Relaxed structures: amorphous Zn75Sn13Ga12 oxide

A learned potential made each cell by melting and quenching, and DFT then relaxed it at 0 K.

A cell of the glass, with its volume free (Ga6O56Sn6Zn35), relaxed in r2SCAN+rVV10:
103
Lattice="10.6956 0 0 0 10.6956 0 0 0 10.6956" pbc="T T T"
O 2.784 8.187 0.019
Zn 10.132 1.842 0.201
Zn 1.449 6.49 0.155
O 8.456 2.81 0.275
O 3.871 0.689 0.374
O 0.73 4.686 0.355
O 6.45 0.396 0.519
O 5.432 3.587 0.601
Zn 9.433 4.632 0.633
Zn 1.243 9.304 0.581
Zn 9.303 8.842 0.785
O 9.419 0.119 0.974
O 3.595 5.601 0.979
Zn 2.318 1.5 1.132
O 0.203 7.711 1.151
Zn 7.849 1.293 1.455
Zn 6.632 7.236 1.606
Zn 3.697 7.42 1.668
Zn 5.05 10.596 1.83
O 1.536 10.577 1.951
O 0.028 2.458 2.09
O 2.836 2.993 2.207
Zn 1.307 4.159 2.208
O 5.292 8.55 2.192
Sn 4.518 4.159 2.308
O 8.195 8.259 2.251
O 9.305 5.106 2.47
O 5.971 5.605 2.491
Zn 10.52 0.564 2.575
Zn 10.253 6.843 2.751
O 7.143 0.533 3.15
Zn 7.562 4.976 3.187
O 2.907 7.926 3.352
O 5.132 2.553 3.521
Zn 9.794 3.282 3.484
O 1.148 5.642 3.453
Ga 8.121 9.662 3.522
Zn 2.331 9.797 3.495
O 4.175 10.542 3.598
O 3.744 4.839 4.034
O 7.927 3.186 4.095
O 9.773 10.306 4.051
Sn 5.033 8.819 4.259
Ga 6.613 1.885 4.432
Zn 3.318 2.361 4.364
Ga 2.728 6.365 4.35
O 9.859 7.318 4.631
O 1.448 1.98 4.784
O 7.088 8.727 4.767
O 7.313 5.76 5.032
Zn 5.315 5.282 5.21
Zn 0.083 5.6 5.207
O 4.563 7.136 5.233
Zn 0.334 0.445 5.258
O 10.074 3.818 5.327
O 1.719 9.747 5.355
Zn 0.52 8.311 5.725
Sn 8.22 7.407 5.926
O 7.261 0.955 5.986
O 6.198 3.521 6.008
O 1.685 6.56 5.974
Sn 8.152 4.151 6.054
O 4.83 9.688 6.142
Zn 3.175 0.076 6.296
O 3.747 1.944 6.309
Zn 0.852 2.906 6.352
O 3.928 4.807 6.626
O 9.166 5.775 6.851
O 9.643 8.6 6.899
O 10.509 1.137 7.039
Zn 5.065 7.926 7.069
Ga 8.645 1.273 7.209
Zn 6.015 0.08 7.257
O 6.897 7.432 7.427
Sn 4.812 3.225 7.487
O 8.501 3.04 7.711
Sn 2.513 5.668 7.692
O 1.026 4.172 7.8
O 2.528 10.305 8.105
O 3.589 7.327 8.169
Zn 10.226 5.493 8.447
O 8.213 0.005 8.459
Zn 0.918 0.583 8.581
O 5.307 1.557 8.555
Ga 9.389 9.229 8.584
Zn 1.957 8.489 8.675
O 5.99 4.394 8.758
O 1.089 6.663 8.84
O 5.385 9.475 8.886
Zn 7.409 6.693 9.142
O 3.38 4.335 9.158
Zn 3.949 0.074 9.272
Zn 7.652 3.646 9.399
O 0.32 9.548 9.43
Zn 1.648 3.612 9.7
O 8.732 5.354 9.676
Zn 4.543 7.979 9.803
O 8.303 8.396 9.852
Zn 6.999 9.896 9.877
O 1.161 1.791 10.085
Ga 4.857 5.027 10.211
O 5.865 6.69 10.426
Zn 5.411 1.886 10.513

A cell of the glass, with its volume free (Ga6O56Sn6Zn35), relaxed in r2SCAN+rVV10:
103
Lattice="10.7724 0 0 0 10.7724 0 0 0 10.7724" pbc="T T T"
Zn 1.883 0.813 0.022
O 6.979 4.621 0.14
Zn 2.469 4.289 0.513
O 8.81 6.828 0.494
O 1.448 9.788 0.549
Zn 2.804 8.503 0.784
O 4.323 4.373 0.898
O 8.321 1.472 1.03
O 5.696 7.2 1.011
O 9.611 9.625 1.03
O 6.797 10.078 1.301
O 5.094 1.41 1.512
Zn 9.154 3.147 1.663
Sn 7.364 5.872 1.673
O 1.28 4.469 2.049
Zn 4.272 5.994 1.984
Zn 9.447 7.99 2.029
Ga 6.863 1.024 2.126
O 1.773 1.123 2.103
O 4.005 9.554 2.127
Zn 0.314 10.447 2.084
O 2.793 7.115 2.211
Zn 5.14 3.331 2.342
Sn 5.896 8.74 2.332
O 8.821 4.848 2.534
Zn 3.677 0.717 2.729
O 7.596 7.692 2.93
O 6.916 2.73 3.014
O 5.82 5.347 2.975
Sn 1.477 2.843 3.109
Zn 1.34 6.038 3.224
O 10.255 2.475 3.309
O 10.739 7.387 3.288
O 3.51 2.817 3.37
Zn 3.219 8.545 3.605
O 6.688 0.288 3.979
O 0.033 10.197 3.968
Zn 9.309 4.169 4.221
O 5.278 8.533 4.281
O 2.368 5.174 4.723
Ga 0.32 8.53 4.692
O 3.949 0.61 4.812
Zn 10.523 1.129 4.81
Sn 6.815 2.142 4.935
Zn 5.84 5.273 4.876
Zn 7.32 7.803 4.886
O 1.513 2.471 5.132
O 2.134 8.279 5.078
Ga 3.607 2.449 5.238
O 5.309 3.402 5.368
O 8.508 2.921 5.483
O 10.432 5.028 5.493
Sn 5.456 10.211 5.526
O 7.536 6.098 5.705
Zn 3.06 6.747 5.817
O 10.053 8.112 6.222
O 7.184 9.207 6.248
Sn 1.359 4.337 6.29
O 4.819 6.183 6.272
O 6.223 1.06 6.54
O 9.924 0.589 6.594
Zn 9.33 6.131 6.574
Zn 8.958 9.682 6.937
O 3.171 3.245 6.998
Zn 9.441 2.491 7.087
O 4.603 9.451 7.218
O 1.79 6.148 7.264
Zn 4.549 4.593 7.394
Zn 6.548 6.328 7.402
Zn 0.63 7.798 7.629
O 0.348 3.278 7.696
O 1.525 9.564 7.772
Zn 0.372 0.247 8.045
Zn 6.347 9.421 8.184
Zn 6.506 1.772 8.301
O 6.331 4.569 8.255
Ga 3.22 9.569 8.448
O 9.067 5.928 8.486
O 8.241 2.495 8.561
Zn 3.338 2.211 8.664
O 6.607 7.63 8.83
O 9.107 9.396 8.958
Zn 8.112 4.37 9.22
Zn 2.31 6.405 9.191
O 4.115 5.526 9.253
O 6.607 0.064 9.435
O 3.429 0.355 9.419
O 5.109 2.527 9.44
Zn 8.475 7.564 9.414
O 0.516 7.457 9.541
Ga 0.567 3.24 9.556
O 0.116 1.214 9.652
O 3.422 8.17 9.704
Zn 5.077 7.157 9.865
Ga 5.36 4.289 10.021
O 1.238 4.991 9.982
Zn 9.071 1.755 10.096
O 2.234 2.633 10.216
Zn 10.744 9.13 10.243
Zn 10.302 5.84 10.29
Zn 5.086 0.759 10.488
O 9.775 3.685 10.545
Zn 8.113 10.214 10.633

A cell of the glass, with its volume free (Ga6O56Sn6Zn35), relaxed in r2SCAN+rVV10:
103
Lattice="10.6948 0 0 0 10.6948 0 0 0 10.6948" pbc="T T T"
O 10.039 7.719 0.013
O 5.375 6.304 0.098
Ga 0.347 9.224 0.087
O 9.797 10.593 0.243
O 5.457 3.176 0.265
O 3.413 0.874 0.388
Ga 1.095 4.545 0.441
Zn 10.538 1.64 0.532
O 7.999 5.517 0.8
Sn 3.533 2.749 1.048
O 8.919 2.735 1.025
Zn 6.858 1.946 1.193
Zn 2.762 7.768 1.245
Zn 8.308 9.765 1.198
O 1.265 2.807 1.304
O 1.608 9.381 1.401
Zn 6.04 4.924 1.468
Zn 9.372 6.742 1.619
O 4.478 8.858 1.637
O 0.332 5.614 1.67
Zn 3.461 10.473 2.122
O 7.221 0.357 2.184
O 4.025 4.23 2.33
O 8.344 8.241 2.443
Zn 6.253 8.28 2.368
O 6.622 3.437 2.681
Zn 8.551 3.591 2.777
O 3.414 1.699 2.885
O 2.632 6.915 2.928
Zn 1.489 2.03 3.103
O 6.146 6.465 3.236
Zn 0.843 9.525 3.161
O 0.125 0.621 3.305
Zn 4.207 5.846 3.257
Zn 0.849 6.272 3.37
Zn 4.886 2.958 3.702
O 9.252 5.195 3.69
Ga 6.818 0.184 3.949
O 2.667 9.743 4.017
O 6.009 9.257 4.117
O 0.131 8.067 4.163
Zn 8.908 8.739 4.221
Zn 7.647 5.955 4.437
O 8.868 2.742 4.59
Zn 2.886 7.902 4.598
O 5.91 1.572 4.712
O 0.752 2.807 4.786
Zn 5.759 7.669 5.018
O 8.434 10.575 4.988
Sn 10.065 1.17 5.071
Ga 10.181 4.275 5.073
O 4.109 6.492 5.095
O 0.894 5.6 5.213
Zn 7.149 2.975 5.465
O 4.225 3.686 5.594
O 8.502 7.424 5.621
Ga 2.364 10.346 5.724
Zn 2.406 3.017 5.804
O 6.794 4.842 5.889
Zn 10.432 7.156 5.92
O 3.04 1.213 6.187
O 0.561 10.488 6.198
Zn 4.836 1.707 6.465
Sn 4.875 5.376 6.623
O 3.001 8.815 6.627
O 9.663 4.574 6.819
Zn 7.787 0.446 6.925
O 5.855 7.203 6.915
O 9.572 1.583 7.049
Zn 1.606 5.436 7.058
O 6.65 2.05 7.175
Zn 7.722 8.09 7.302
Zn 4.895 8.891 7.294
O 1.625 3.598 7.489
Zn 7.914 5.005 7.535
O 6.549 9.75 7.475
O 0.66 7.104 7.689
O 3.293 6.196 7.788
Sn 10.631 0.156 8.141
Zn 10.406 3.269 8.059
O 8.978 9.788 8.157
O 5.3 4.542 8.397
O 4.244 1.845 8.526
O 8.242 6.64 8.544
Sn 2.386 7.989 8.477
Zn 2.467 2.521 8.841
Sn 6.054 2.749 9.018
O 7.899 3.639 9.044
Zn 10.117 6.631 9.143
O 4.106 9.076 9.107
O 1.183 9.55 9.094
O 0.583 1.736 9.231
Zn 7.411 10.07 9.329
Zn 4.513 0.246 9.665
Zn 3.964 5.516 9.663
O 10.462 4.621 9.775
O 6.49 0.945 9.976
Zn 7.227 6.793 10.166
O 2.454 6.976 10.217
O 2.738 4.047 10.301
Ga 8.796 4.159 10.545
Zn 5.055 8.259 10.591
O 7.01 8.714 10.65

A cell of the glass, with its volume free (Ga4O52Sn6Zn34), relaxed in r2SCAN+rVV10:
96
Lattice="10.5337 0 0 0 10.5337 0 0 0 10.5337" pbc="T T T"
O 0.883 1.428 0.006
O 2.556 9.26 0.122
Zn 6 7.837 0.243
O 5.702 9.808 0.331
Zn 5.766 2.935 0.538
O 4.268 1.538 0.755
O 8.821 10.015 0.832
O 10.419 4.525 0.982
Ga 1.691 4.616 1.146
O 6.984 1.618 1.205
O 10.066 7.597 1.235
O 2.497 6.224 1.37
O 5.203 4.501 1.642
O 7.297 7.123 1.568
Zn 8.729 1.106 1.835
Zn 1.074 1.824 1.867
Sn 5.483 0.486 1.989
Zn 9.612 5.865 2.103
Zn 2.468 9.298 2.093
Sn 8.6 8.567 2.317
O 2.115 3.369 2.47
O 8.137 4.69 2.75
Sn 6.417 5.714 2.802
O 4.894 7.11 2.75
O 9.926 2.109 2.872
O 6.876 9.639 2.898
O 1.693 0.351 2.993
O 4.207 9.876 3.079
Zn 3.988 3.788 3.154
Zn 3.033 6.594 3.174
O 4.585 1.901 3.623
O 9.559 7.193 3.643
O 9.465 9.895 3.645
O 2.16 8.219 3.734
Ga 8.799 3.325 3.797
Ga 3.115 0.825 4.142
O 7.508 2.065 4.147
Sn 5.518 8.529 4.081
Zn 0.347 8.55 4.162
O 2.786 5.06 4.348
Zn 0.114 0.943 4.393
Zn 1.366 3.722 4.372
O 5.594 4.562 4.406
O 6.966 7.009 4.453
Zn 7.832 0.161 4.618
O 10.088 4.042 4.909
Zn 5.913 2.694 4.989
O 1.769 1.913 5.118
Zn 8.738 7.188 5.327
O 6.189 9.948 5.353
O 4.488 7.569 5.527
Zn 5.767 5.965 5.696
Zn 2.674 8.561 5.719
O 3.374 10.464 5.813
O 9.232 0.88 5.902
Zn 3.074 5.596 6.126
O 0.62 8.882 6.087
Zn 9.585 4.333 6.749
O 8.315 8.686 6.701
Ga 5.064 10.524 6.679
O 5.72 1.763 6.772
Zn 2.251 1.351 6.934
O 7.736 3.725 6.883
O 9.518 6.345 6.926
Zn 7.792 1.84 7.074
O 3.149 4.007 7.203
O 2.633 7.145 7.173
Sn 9.816 9.998 7.202
O 6.183 6.333 7.513
Zn 0.717 7.293 7.602
O 0.749 0.686 7.938
Zn 4.501 7.529 7.912
Zn 4.527 2.865 7.961
Sn 7.935 7.191 8.026
O 4.927 9.414 8.104
O 10.523 3.756 8.385
Zn 6.943 4.514 8.421
O 3.428 1.301 8.543
Zn 1.85 4.536 8.504
O 8.547 0.788 8.592
O 10.522 8.839 8.752
Zn 10.211 1.986 9.029
O 8.196 5.688 9.349
O 1.1 6.226 9.252
O 5.483 3.804 9.384
O 7.582 8.416 9.527
Zn 1.208 10.208 9.634
Zn 4.165 10.255 9.695
Zn 9.982 5.19 9.753
O 4.462 6.997 9.858
Zn 7.413 10.405 9.947
Zn 2.751 2.086 10.216
O 2.712 4.014 10.224
Zn 9.46 8.391 10.221
Zn 2.418 7.301 10.28
Zn 4.351 5.177 10.454

A cell of the glass, with its volume free (Ga6O55Sn6Zn34), relaxed in r2SCAN+rVV10:
101
Lattice="10.6886 0 0 0 10.6886 0 0 0 10.6886" pbc="T T T"
O 5.526 5.923 0.025
O 8.19 4.738 0.069
Ga 3.09 9.764 0.349
Zn 7.401 2.935 0.39
O 2.958 3.213 0.353
O 4.041 8.241 0.421
Ga 7.687 9.384 0.417
O 8.322 7.647 0.723
O 5.556 3.078 0.815
Zn 4.197 1.713 1.043
Zn 9.985 4.164 1.026
O 1.347 9.906 1.011
O 9.165 10.317 0.985
Zn 7.122 6.107 1.141
O 1.648 5.621 1.262
O 6.575 10.601 1.312
Zn 4.021 7.059 1.873
O 8.467 2.714 1.996
O 0.704 2.904 1.996
O 3.765 10.657 2.054
Sn 2.41 3.958 2.218
Zn 8.283 0.817 2.356
Zn 5.531 4.152 2.368
O 9.862 5.598 2.467
Zn 9.159 7.459 2.494
O 5.799 7.986 2.611
O 4.02 5.259 2.669
Ga 0.969 6.469 2.785
Sn 5.459 9.937 2.848
Zn 1.451 9.316 2.886
O 3.735 2.577 2.996
O 6.946 5.389 3.02
O 2.52 7.629 3.037
Zn 8.586 4.225 3.306
Zn 0.02 1.746 3.355
O 0.073 7.978 3.547
O 9.604 0.217 3.74
O 1.538 0.339 3.875
O 1.645 5.064 3.92
O 7.021 0.06 3.964
Ga 3.192 1.12 4.026
O 8.174 7.937 4.082
Sn 6.409 7.021 4.336
Zn 3.321 6.12 4.414
O 9.729 3.185 4.52
O 4.581 10.681 4.584
O 4.589 7.498 4.968
Sn 8.597 9.723 4.976
Zn 0.273 4.531 5.151
Zn 0.241 7.531 5.543
O 2.909 2.149 5.589
Zn 1.013 10.461 5.658
Zn 4.455 3.282 5.795
O 6.678 5.703 5.791
Sn 6.145 0.391 5.898
O 6.118 2.41 5.984
O 3.801 5.011 6.012
Zn 9.158 2.286 6.096
O 10.022 5.946 6.084
O 6.857 9.107 6.052
O 10.188 9.262 6.155
Zn 3.611 8.333 6.399
O 8.231 0.596 6.486
O 2.691 10.047 6.555
O 0.172 1.285 6.68
Zn 8.29 5.715 6.713
O 1.867 7.345 6.682
Ga 1.635 2.395 6.891
O 1.101 4.132 6.95
Zn 5.22 5.812 7.096
Zn 2.436 5.549 7.308
O 8.774 3.665 7.546
O 5.258 0.284 7.692
Zn 6.833 2.957 7.756
O 4.857 7.607 7.829
Zn 9.748 10.6 7.771
Zn 6.672 8.381 7.879
Zn 10.357 4.948 8.056
Sn 3.34 0.182 8.253
O 7.852 6.794 8.32
O 2.56 2 8.428
O 5.647 4.339 8.391
Zn 1.136 8.197 8.353
O 0.176 6.594 9.042
O 3.085 5.574 9.145
O 10.161 9.232 9.104
Zn 9.342 2.571 9.217
O 2.365 9.431 9.231
O 7.444 1.941 9.366
Zn 6.98 5.404 9.371
O 7.122 9.491 9.388
Zn 6.146 0.469 9.537
Zn 9.211 7.491 9.541
O 10.677 1.204 9.625
Zn 4.301 7.125 9.617
O 0.085 3.917 9.854
O 4.193 0.44 10.14
Zn 1.451 2.475 10.069
Zn 4.433 4.266 10.061
Zn 1.414 5.541 10.1
Ga 10.632 10.32 10.592

A cell of the glass, with its volume free (Ga6O56Sn6Zn35), relaxed in r2SCAN+rVV10:
103
Lattice="10.7528 0 0 0 10.7528 0 0 0 10.7528" pbc="T T T"
O 2.583 10.361 0.321
O 4.275 1.994 0.508
O 1.471 2.606 0.533
O 2.717 5.153 0.501
O 0.04 5.898 0.464
Zn 7.694 1.871 0.602
Zn 4.861 8.151 0.688
O 5.501 5.45 0.792
Ga 0.996 9.57 0.945
Zn 8.143 9.441 0.957
Zn 4.288 0.144 1.104
Zn 5.669 3.515 1.126
Sn 10.504 1.774 1.304
O 8.289 5.118 1.459
O 6.681 8.396 1.493
O 9.91 8.845 1.481
Zn 6.946 6.432 1.716
O 1.586 7.886 1.669
Zn 2.977 2.723 1.849
O 8.807 0.653 1.918
Zn 10.411 7.029 1.947
Zn 3.875 5.59 2.139
O 6.923 2.567 2.296
O 0.827 0.175 2.523
O 4.304 7.497 2.463
O 10.142 3.107 2.766
O 4.374 3.781 2.807
O 4.054 0.007 2.965
Ga 8.993 4.585 3.033
Zn 9.849 10.043 3.036
Zn 2.597 7.672 3.375
Zn 5.812 8.265 3.422
Zn 8.059 1.627 3.581
O 2.184 2.333 3.625
O 9.951 6.157 3.6
O 7.139 6.866 3.664
O 2.4 5.727 3.763
Sn 2.335 0.3 4.048
Zn 6.002 3.365 4.019
Zn 5.322 0.452 4.333
Zn 0.394 2.496 4.467
Zn 3.214 4.058 4.458
O 7.915 4.205 4.508
Zn 8.828 7.457 4.608
Zn 0.723 5.642 4.696
O 2.348 9.059 4.693
O 9.556 9.261 4.673
O 6.573 1.676 4.935
O 9.407 1.513 4.964
O 5.69 9.301 5.046
Zn 6.731 5.784 5.244
O 5.155 4.707 5.307
O 3.715 0.686 5.561
O 1.054 0.767 5.639
O 0.066 4.01 5.644
Zn 8.99 3.386 5.898
Zn 4.072 9.603 6.081
Sn 9.936 10.672 6.15
O 7.841 7.021 6.278
Zn 7.094 8.861 6.342
O 2.852 3.622 6.392
O 0.884 6.528 6.431
Zn 1.594 8.345 6.388
Zn 2.502 1.651 6.82
Zn 6.948 1.348 6.856
O 8.069 10.404 6.889
Ga 4.497 4.295 7.03
Zn 1.24 4.55 7.175
O 0.01 9.112 7.213
O 3.222 8.753 7.53
O 8.448 2.678 7.587
O 5.646 2.969 7.585
Zn 10.607 6.902 7.994
O 10.31 0.659 8.12
O 5.077 5.703 8.083
Zn 4.511 7.483 8.147
O 5.769 0.512 8.209
O 6.309 8.332 8.218
Zn 7.689 6.911 8.284
O 3.036 0.944 8.574
O 0.766 3.122 8.609
Zn 7.119 3.805 8.609
Ga 9.849 2.332 8.756
O 8.263 5.229 8.934
O 1.404 5.677 8.914
O 9.291 7.765 9.053
Sn 10.016 9.642 9.115
Sn 4.742 1.979 9.216
O 3.57 3.689 9.152
Ga 6.5 9.908 9.175
Zn 3.155 9.559 9.355
Ga 1.846 4.011 9.922
Zn 4.442 5.357 9.946
O 0.991 8.662 9.859
O 8.16 10.247 9.948
Zn 1.754 1.098 9.968
O 3.633 7.47 10.042
O 6.478 2.704 10.119
O 5.097 9.846 10.411
Zn 9.226 5.081 10.534
O 9.376 2.68 10.559
Sn 1.719 6.843 10.587
O 0.053 0.237 10.662
